Relaxed structures from a DFT study of HfCl4 adsorbed on 4H-SiC(0001), with one OH on each top Si atom

They can include metastable forms and reference structures, such as a clean host or a free molecule. Learned potentials proposed many of the starting structures, and made any amorphous part.

A slab (C48Cl4H24HfO12Si48), relaxed in r2SCAN+rVV10 with the first 36 atoms held:
137
Lattice="10.6518 0 0 -5.3259 9.2248 0 0 0 32" pbc="T T F"
H 0 0 5
H 5.326 0 5
H 2.663 1.538 5
H 7.989 1.538 5
H 0 3.075 5
H 5.326 3.075 5
H -2.663 4.613 5
H 2.663 4.613 5
H 0 6.15 5
H 5.326 6.15 5
H -2.663 7.688 5
H 2.663 7.688 5
C 0 0 6.098
C 5.326 0 6.098
C 2.663 1.537 6.098
C 7.989 1.537 6.098
C 0 3.075 6.098
C 5.326 3.075 6.098
C -2.663 4.612 6.098
C 2.663 4.612 6.098
C 0 6.15 6.098
C 5.326 6.15 6.098
C -2.663 7.687 6.098
C 2.663 7.687 6.098
Si 3.551 0 6.729
Si 8.877 0 6.729
Si 0.888 1.537 6.729
Si 6.213 1.537 6.729
Si -1.775 3.075 6.729
Si 3.551 3.075 6.729
Si 0.888 4.612 6.729
Si 6.213 4.612 6.729
Si -1.775 6.15 6.729
Si 3.551 6.15 6.729
Si -4.438 7.687 6.729
Si 0.888 7.687 6.729
C 3.551 0.001 8.617
C 8.877 0.001 8.617
C 0.888 1.537 8.617
C 6.214 1.536 8.617
C -1.775 3.076 8.617
C 3.551 3.076 8.617
C 0.888 4.611 8.617
C 6.214 4.611 8.617
C -1.775 6.151 8.617
C 3.551 6.151 8.617
C -4.438 7.686 8.617
C 0.888 7.686 8.617
Si 2.663 1.539 9.246
Si 7.989 1.539 9.246
Si 0 3.074 9.247
Si 5.326 3.073 9.246
Si -2.663 4.614 9.247
Si 2.663 4.614 9.245
Si 0 6.148 9.247
Si 5.326 6.148 9.246
Si -2.663 7.689 9.246
Si 2.663 7.689 9.246
Si -5.325 9.223 9.245
Si 0 9.223 9.246
C 2.663 1.542 11.129
C 7.989 1.542 11.129
C 0 3.071 11.13
C 5.327 3.07 11.129
C -2.663 4.617 11.13
C 2.663 4.617 11.128
C 0 6.144 11.131
C 5.327 6.146 11.129
C -2.662 7.692 11.13
C 2.663 7.692 11.129
C 0 9.22 11.129
C 5.327 9.22 11.128
Si 1.776 0.006 11.764
Si 7.101 0.006 11.764
Si 4.439 1.531 11.764
Si 9.765 1.53 11.762
Si 1.776 3.082 11.763
Si 7.102 3.081 11.765
Si -0.889 4.606 11.768
Si 4.438 4.606 11.762
Si -3.55 6.156 11.764
Si 1.776 6.156 11.764
Si -0.887 7.681 11.765
Si 4.438 7.681 11.762
C 1.781 0.017 13.655
C 7.107 0.017 13.656
C 4.444 1.52 13.655
C 9.771 1.519 13.652
C 1.782 3.092 13.654
C 7.107 3.091 13.658
C -0.885 4.595 13.666
C 4.443 4.596 13.653
C -3.545 6.167 13.656
C 1.781 6.167 13.655
C -0.881 7.671 13.657
C 4.443 7.671 13.653
Si 2.675 1.557 14.265
Si 8.004 1.557 14.263
Si 0.015 3.052 14.262
Si 5.336 3.056 14.265
Si -2.655 4.631 14.273
Si 2.676 4.632 14.265
Si 0.014 6.131 14.267
Si 5.336 6.131 14.257
Si -2.65 7.708 14.264
Si 2.675 7.707 14.265
Si -5.314 9.204 14.264
Si 0.013 9.207 14.266
O 2.779 1.632 15.913
O 8.127 1.634 15.909
O 0.125 2.966 15.908
O 5.432 2.987 15.912
O -2.601 4.721 15.931
O 2.78 4.707 15.913
O 0.133 6.064 15.914
O 5.442 6.059 15.905
O -2.541 7.781 15.912
O 2.781 7.782 15.913
O -5.212 9.127 15.913
O 0.12 9.135 15.915
H 1.981 2.002 16.324
H 7.333 1.978 16.348
H -0.659 2.575 16.323
H 4.639 2.614 16.326
H 1.984 5.08 16.326
H 7.257 5.168 16.276
H 4.654 5.681 16.327
H -3.338 8.139 16.333
H 1.982 8.143 16.328
H -0.68 8.777 16.331
H 4.642 8.759 16.323
H -0.654 5.709 16.353
Cl -0.398 4.354 18.829
Cl 6.958 6.251 18.834
Cl 6.947 2.446 18.924
Hf 8.065 4.363 19.548
Cl 8.097 4.414 21.844

A slab (C48Cl4H24HfO12Si48), relaxed in r2SCAN+rVV10 with the first 36 atoms held:
137
Lattice="10.6518 0 0 -5.3259 9.2248 0 0 0 32" pbc="T T F"
H 0 0 5
H 5.326 0 5
H 2.663 1.538 5
H 7.989 1.538 5
H 0 3.075 5
H 5.326 3.075 5
H -2.663 4.613 5
H 2.663 4.613 5
H 0 6.15 5
H 5.326 6.15 5
H -2.663 7.688 5
H 2.663 7.688 5
C 0 0 6.098
C 5.326 0 6.098
C 2.663 1.537 6.098
C 7.989 1.537 6.098
C 0 3.075 6.098
C 5.326 3.075 6.098
C -2.663 4.612 6.098
C 2.663 4.612 6.098
C 0 6.15 6.098
C 5.326 6.15 6.098
C -2.663 7.687 6.098
C 2.663 7.687 6.098
Si 3.551 0 6.729
Si 8.877 0 6.729
Si 0.888 1.537 6.729
Si 6.213 1.537 6.729
Si -1.775 3.075 6.729
Si 3.551 3.075 6.729
Si 0.888 4.612 6.729
Si 6.213 4.612 6.729
Si -1.775 6.15 6.729
Si 3.551 6.15 6.729
Si -4.438 7.687 6.729
Si 0.888 7.687 6.729
C 3.551 0.001 8.617
C 8.877 0.001 8.617
C 0.887 1.537 8.617
C 6.214 1.536 8.617
C -1.775 3.076 8.617
C 3.551 3.076 8.616
C 0.888 4.611 8.617
C 6.214 4.611 8.617
C -1.775 6.151 8.617
C 3.551 6.151 8.617
C -4.438 7.686 8.617
C 0.888 7.686 8.617
Si 2.663 1.539 9.245
Si 7.989 1.539 9.246
Si 0 3.074 9.247
Si 5.326 3.073 9.246
Si -2.663 4.614 9.246
Si 2.663 4.614 9.245
Si 0 6.148 9.247
Si 5.326 6.149 9.246
Si -2.663 7.689 9.246
Si 2.663 7.689 9.245
Si -5.326 9.223 9.246
Si 0 9.223 9.245
C 2.663 1.542 11.128
C 7.99 1.542 11.13
C 0 3.072 11.132
C 5.327 3.07 11.129
C -2.662 4.617 11.13
C 2.664 4.617 11.128
C 0 6.145 11.131
C 5.327 6.146 11.129
C -2.663 7.692 11.129
C 2.664 7.692 11.128
C 0 9.22 11.128
C 5.326 9.221 11.129
Si 1.776 0.007 11.764
Si 7.101 0.006 11.763
Si 4.438 1.531 11.762
Si 9.765 1.531 11.765
Si 1.776 3.082 11.764
Si 7.102 3.082 11.764
Si -0.889 4.606 11.768
Si 4.439 4.606 11.763
Si -3.55 6.156 11.764
Si 1.777 6.156 11.763
Si -0.887 7.681 11.763
Si 4.439 7.682 11.763
C 1.781 0.017 13.656
C 7.106 0.016 13.655
C 4.443 1.52 13.652
C 9.77 1.521 13.657
C 1.782 3.093 13.654
C 7.107 3.092 13.655
C -0.884 4.597 13.666
C 4.445 4.596 13.654
C -3.544 6.167 13.656
C 1.784 6.166 13.653
C -0.882 7.671 13.654
C 4.444 7.672 13.655
Si 2.676 1.557 14.264
Si 8 1.557 14.263
Si 0.015 3.055 14.266
Si 5.337 3.054 14.261
Si -2.654 4.631 14.273
Si 2.678 4.632 14.264
Si 0.016 6.134 14.261
Si 5.338 6.132 14.26
Si -2.65 7.708 14.262
Si 2.676 7.707 14.264
Si -5.313 9.206 14.267
Si 0.012 9.207 14.264
O 2.779 1.632 15.913
O 8.1 1.633 15.91
O 0.131 2.982 15.913
O 5.437 2.976 15.907
O -2.603 4.718 15.931
O 2.785 4.709 15.912
O 0.151 6.074 15.906
O 5.45 6.059 15.909
O -2.541 7.782 15.911
O 2.784 7.785 15.912
O -5.209 9.13 15.915
O 0.113 9.138 15.913
H 1.982 2.002 16.323
H 7.297 1.988 16.323
H -0.651 2.605 16.345
H 4.638 2.615 16.322
H 1.987 5.075 16.326
H 7.231 5.122 16.273
H 4.661 5.686 16.331
H -3.339 8.143 16.329
H 1.982 8.138 16.328
H -0.692 8.787 16.326
H 4.644 8.765 16.328
H -0.654 5.802 16.369
Cl 6.061 4.423 18.805
Cl -1.303 6.34 18.841
Cl -1.302 2.506 18.89
Hf -2.405 4.43 19.52
Cl -2.442 4.46 21.816

A slab (C48Cl4H24HfO12Si48), relaxed in r2SCAN+rVV10 with the first 36 atoms held:
137
Lattice="10.6518 0 0 -5.3259 9.2248 0 0 0 32" pbc="T T F"
H 0 0 5
H 5.326 0 5
H 2.663 1.538 5
H 7.989 1.538 5
H 0 3.075 5
H 5.326 3.075 5
H -2.663 4.613 5
H 2.663 4.613 5
H 0 6.15 5
H 5.326 6.15 5
H -2.663 7.688 5
H 2.663 7.688 5
C 0 0 6.098
C 5.326 0 6.098
C 2.663 1.537 6.098
C 7.989 1.537 6.098
C 0 3.075 6.098
C 5.326 3.075 6.098
C -2.663 4.612 6.098
C 2.663 4.612 6.098
C 0 6.15 6.098
C 5.326 6.15 6.098
C -2.663 7.687 6.098
C 2.663 7.687 6.098
Si 3.551 0 6.729
Si 8.877 0 6.729
Si 0.888 1.537 6.729
Si 6.213 1.537 6.729
Si -1.775 3.075 6.729
Si 3.551 3.075 6.729
Si 0.888 4.612 6.729
Si 6.213 4.612 6.729
Si -1.775 6.15 6.729
Si 3.551 6.15 6.729
Si -4.438 7.687 6.729
Si 0.888 7.687 6.729
C 3.55 0.001 8.617
C 8.876 0.002 8.617
C 0.888 1.536 8.617
C 6.213 1.536 8.617
C -1.776 3.076 8.617
C 3.551 3.076 8.617
C 0.887 4.611 8.617
C 6.213 4.611 8.617
C -1.776 6.151 8.617
C 3.55 6.151 8.617
C 0.887 7.686 8.617
C 6.213 7.686 8.617
Si 2.663 1.539 9.247
Si 7.988 1.54 9.247
Si 0 3.073 9.246
Si 5.326 3.073 9.247
Si -2.664 4.614 9.248
Si 2.663 4.614 9.246
Si -0.001 6.148 9.246
Si 5.325 6.148 9.247
Si -2.664 7.689 9.247
Si 2.663 7.689 9.246
Si -0.001 9.223 9.247
Si 5.326 9.223 9.246
C 2.663 1.542 11.13
C 7.988 1.543 11.132
C -0.001 3.071 11.129
C 5.325 3.07 11.131
C -2.665 4.616 11.132
C 2.662 4.617 11.129
C -0.002 6.146 11.129
C 5.325 6.146 11.13
C -2.664 7.691 11.131
C 2.662 7.692 11.129
C -0.001 9.22 11.13
C 5.325 9.22 11.129
Si 1.774 0.006 11.765
Si 7.1 0.006 11.765
Si 4.438 1.531 11.766
Si 9.764 1.531 11.764
Si 1.774 3.081 11.764
Si 7.099 3.081 11.769
Si -0.888 4.606 11.765
Si 4.437 4.606 11.765
Si -3.552 6.156 11.767
Si 1.774 6.157 11.763
Si -0.889 7.681 11.766
Si 4.437 7.681 11.764
C 1.779 0.016 13.658
C 7.105 0.016 13.656
C 4.443 1.521 13.659
C 9.77 1.521 13.655
C 1.78 3.092 13.656
C 7.103 3.091 13.667
C -0.883 4.595 13.656
C 4.442 4.596 13.656
C -3.547 6.166 13.659
C 1.778 6.168 13.653
C -0.884 7.67 13.658
C 4.441 7.672 13.655
Si 2.673 1.557 14.264
Si 8.002 1.554 14.264
Si 0.012 3.055 14.266
Si 5.333 3.057 14.275
Si -2.651 4.632 14.269
Si 2.672 4.634 14.262
Si 0.011 6.13 14.266
Si 5.334 6.131 14.264
Si -2.653 7.706 14.269
Si 2.673 7.706 14.266
Si -5.315 9.205 14.266
Si 0.011 9.205 14.265
O 2.785 1.632 15.913
O 8.134 1.614 15.91
O 0.119 2.978 15.914
O 5.393 2.977 15.931
O -2.534 4.704 15.915
O 2.773 4.716 15.908
O 0.116 6.055 15.914
O 5.431 6.058 15.911
O -2.55 7.78 15.918
O 2.775 7.777 15.915
O -5.209 9.129 15.914
O 0.121 9.131 15.914
H 1.993 2.003 16.334
H -0.677 2.609 16.327
H 4.577 2.585 16.289
H 1.975 5.081 16.321
H 7.337 5.082 16.349
H -0.681 5.684 16.326
H 4.625 5.706 16.322
H -3.351 8.139 16.331
H 1.973 8.135 16.327
H -0.677 8.771 16.333
H 4.642 8.773 16.33
H 7.329 1.898 16.367
Cl 3.477 3.395 18.827
Cl 6.765 1.508 18.916
Cl 6.745 5.334 18.912
Hf 5.652 3.417 19.577
Cl 5.594 3.428 21.874

A slab (C48Cl4H24HfO12Si48), relaxed in r2SCAN+rVV10 with the first 36 atoms held:
137
Lattice="10.6518 0 0 -5.3259 9.2248 0 0 0 32" pbc="T T F"
H 0 0 5
H 5.326 0 5
H 2.663 1.538 5
H 7.989 1.538 5
H 0 3.075 5
H 5.326 3.075 5
H -2.663 4.613 5
H 2.663 4.613 5
H 0 6.15 5
H 5.326 6.15 5
H -2.663 7.688 5
H 2.663 7.688 5
C 0 0 6.098
C 5.326 0 6.098
C 2.663 1.537 6.098
C 7.989 1.537 6.098
C 0 3.075 6.098
C 5.326 3.075 6.098
C -2.663 4.612 6.098
C 2.663 4.612 6.098
C 0 6.15 6.098
C 5.326 6.15 6.098
C -2.663 7.687 6.098
C 2.663 7.687 6.098
Si 3.551 0 6.729
Si 8.877 0 6.729
Si 0.888 1.537 6.729
Si 6.213 1.537 6.729
Si -1.775 3.075 6.729
Si 3.551 3.075 6.729
Si 0.888 4.612 6.729
Si 6.213 4.612 6.729
Si -1.775 6.15 6.729
Si 3.551 6.15 6.729
Si -4.438 7.687 6.729
Si 0.888 7.687 6.729
C 3.551 0.001 8.617
C 8.877 0.001 8.617
C 0.888 1.536 8.617
C 6.214 1.536 8.617
C -1.775 3.076 8.617
C 3.55 3.076 8.617
C 0.888 4.611 8.617
C 6.213 4.611 8.617
C -1.775 6.152 8.617
C 3.551 6.151 8.617
C -4.438 7.686 8.617
C 0.888 7.686 8.617
Si 2.663 1.538 9.247
Si 7.989 1.539 9.246
Si 0 3.073 9.246
Si 5.326 3.073 9.246
Si -2.663 4.614 9.245
Si 2.663 4.614 9.246
Si 0 6.148 9.245
Si 5.326 6.148 9.246
Si -2.663 7.689 9.247
Si 2.664 7.689 9.246
Si -5.325 9.223 9.246
Si 0 9.223 9.245
C 2.663 1.541 11.131
C 7.989 1.542 11.129
C 0.001 3.07 11.129
C 5.326 3.07 11.129
C -2.663 4.617 11.128
C 2.663 4.616 11.129
C 0.001 6.145 11.128
C 5.326 6.145 11.13
C -2.663 7.692 11.131
C 2.664 7.691 11.129
C 0.001 9.22 11.128
C 5.327 9.22 11.13
Si 1.774 0.006 11.769
Si 7.102 0.006 11.763
Si 4.439 1.531 11.764
Si 9.765 1.531 11.764
Si 1.776 3.081 11.765
Si 7.101 3.082 11.762
Si -0.888 4.606 11.763
Si 4.438 4.606 11.764
Si -3.55 6.156 11.764
Si 1.776 6.156 11.764
Si -0.886 7.681 11.763
Si 4.439 7.681 11.765
C 1.779 0.016 13.666
C 7.108 0.017 13.654
C 4.445 1.52 13.655
C 9.77 1.521 13.655
C 1.781 3.091 13.657
C 7.106 3.093 13.652
C -0.883 4.597 13.654
C 4.444 4.595 13.657
C -3.545 6.166 13.655
C 1.781 6.166 13.655
C -0.88 7.671 13.652
C 4.445 7.671 13.657
Si 2.677 1.557 14.267
Si 8 1.559 14.261
Si 0.011 3.056 14.263
Si 5.339 3.055 14.264
Si -2.651 4.631 14.265
Si 2.675 4.631 14.267
Si 0.012 6.13 14.264
Si 5.339 6.13 14.263
Si -2.647 7.704 14.262
Si 2.675 7.706 14.261
Si 0.014 9.205 14.264
Si 5.335 9.207 14.274
O 2.794 1.63 15.913
O 8.101 1.638 15.907
O 0.11 2.984 15.909
O 5.443 2.979 15.913
O -2.549 4.702 15.913
O 2.778 4.705 15.915
O 0.12 6.054 15.912
O 5.449 6.056 15.912
O -2.513 7.763 15.907
O 2.786 7.779 15.909
O -5.261 9.124 15.931
O 0.122 9.128 15.913
H 2.013 2.009 16.347
H 7.302 1.998 16.322
H -0.693 2.631 16.324
H 4.646 2.608 16.324
H 1.976 5.064 16.328
H 7.301 5.057 16.327
H -0.682 5.701 16.328
H 4.651 5.698 16.332
H 1.994 8.148 16.331
H 4.571 8.732 16.282
H -0.675 8.761 16.326
H -3.318 8.037 16.369
Cl 8.759 0.198 18.826
Cl 1.37 2.157 18.907
Cl -3.914 7.551 18.867
Hf 0.291 0.223 19.548
Cl 0.252 0.199 21.845

A slab (C48Cl4H24HfO12Si48), relaxed in r2SCAN+rVV10 with the first 36 atoms held:
137
Lattice="10.6518 0 0 -5.3259 9.2248 0 0 0 32" pbc="T T F"
H 0 0 5
H 5.326 0 5
H 2.663 1.538 5
H 7.989 1.538 5
H 0 3.075 5
H 5.326 3.075 5
H -2.663 4.613 5
H 2.663 4.613 5
H 0 6.15 5
H 5.326 6.15 5
H -2.663 7.688 5
H 2.663 7.688 5
C 0 0 6.098
C 5.326 0 6.098
C 2.663 1.537 6.098
C 7.989 1.537 6.098
C 0 3.075 6.098
C 5.326 3.075 6.098
C -2.663 4.612 6.098
C 2.663 4.612 6.098
C 0 6.15 6.098
C 5.326 6.15 6.098
C -2.663 7.687 6.098
C 2.663 7.687 6.098
Si 3.551 0 6.729
Si 8.877 0 6.729
Si 0.888 1.537 6.729
Si 6.213 1.537 6.729
Si -1.775 3.075 6.729
Si 3.551 3.075 6.729
Si 0.888 4.612 6.729
Si 6.213 4.612 6.729
Si -1.775 6.15 6.729
Si 3.551 6.15 6.729
Si -4.438 7.687 6.729
Si 0.888 7.687 6.729
C 3.551 0.001 8.618
C 8.877 0.001 8.615
C 0.886 1.539 8.619
C 6.216 1.537 8.617
C -1.774 3.076 8.619
C 3.552 3.075 8.614
C 0.887 4.611 8.617
C 6.215 4.612 8.617
C -1.775 6.149 8.616
C 3.551 6.149 8.617
C -4.438 7.689 8.617
C 0.887 7.686 8.617
Si -0.001 0.002 9.248
Si 5.327 -0.001 9.245
Si 2.662 1.54 9.245
Si 7.991 1.538 9.248
Si 5.327 3.074 9.244
Si -2.662 4.612 9.248
Si 2.663 4.61 9.244
Si -0.001 6.148 9.247
Si 5.328 6.15 9.245
Si -2.662 7.686 9.245
Si 2.664 7.689 9.243
Si 0 3.076 9.252
C -0.001 0.002 11.133
C 5.328 0 11.126
C 2.659 1.542 11.127
C 7.993 1.539 11.133
C -0.002 3.078 11.143
C 5.327 3.072 11.125
C -2.662 4.611 11.135
C 2.662 4.609 11.123
C -0.001 6.147 11.132
C 5.33 6.149 11.127
C -2.661 7.684 11.127
C 2.666 7.692 11.122
Si 7.104 0.004 11.765
Si -0.886 1.54 11.778
Si 4.434 1.534 11.757
Si 1.773 3.078 11.776
Si 7.1 3.073 11.765
Si -0.891 4.614 11.778
Si 4.438 4.612 11.754
Si -3.547 6.147 11.768
Si 1.782 6.153 11.751
Si -0.885 7.688 11.762
Si 4.439 7.684 11.761
Si -3.547 9.224 11.754
C 4.429 1.529 13.642
C 4.441 4.61 13.634
C 1.792 6.159 13.622
C -3.542 9.217 13.633
C 7.109 0.008 13.657
C -0.879 1.542 13.684
C 1.772 3.082 13.684
C 7.098 3.069 13.656
C -0.893 4.621 13.69
C -3.54 6.142 13.67
C -0.878 7.688 13.651
C 4.447 7.678 13.651
Si 5.313 3.065 14.243
Si -5.305 9.208 14.248
Si 5.337 0 14.264
Si 2.661 1.525 14.263
Si 7.997 1.54 14.283
Si -0.006 3.096 14.293
Si 2.68 4.634 14.261
Si 7.985 4.595 14.283
Si 5.337 6.135 14.262
Si 0.037 6.166 14.258
Si -2.645 7.686 14.257
Si 2.679 7.693 14.263
O 2.697 1.527 15.915
O 8.1 1.571 15.94
O 5.372 3.058 15.872
O 2.801 4.7 15.904
O 5.506 6.08 15.907
O 0.319 6.187 15.865
O -2.5 7.71 15.898
O 2.824 7.726 15.901
O -5.087 9.178 15.873
O 0.16 9.213 15.906
O -0.088 3.215 15.978
O 7.987 4.518 15.966
H 2.111 0.887 16.345
H 7.125 4.819 16.316
H 2.021 5.1 16.321
H 7.247 1.477 16.397
H 0.466 2.554 16.437
H 4.565 2.868 16.365
H 4.69 5.886 16.392
H -3.304 7.536 16.405
H 1.985 7.825 16.372
H -0.65 9.039 16.404
H -0.401 6.147 16.533
H 4.794 9.21 16.456
Hf -1.632 3.397 18.032
Cl -0.121 1.54 18.315
Cl -1.262 5.773 18.255
Cl 6.799 2.78 18.414
Cl -1.402 3.514 20.366
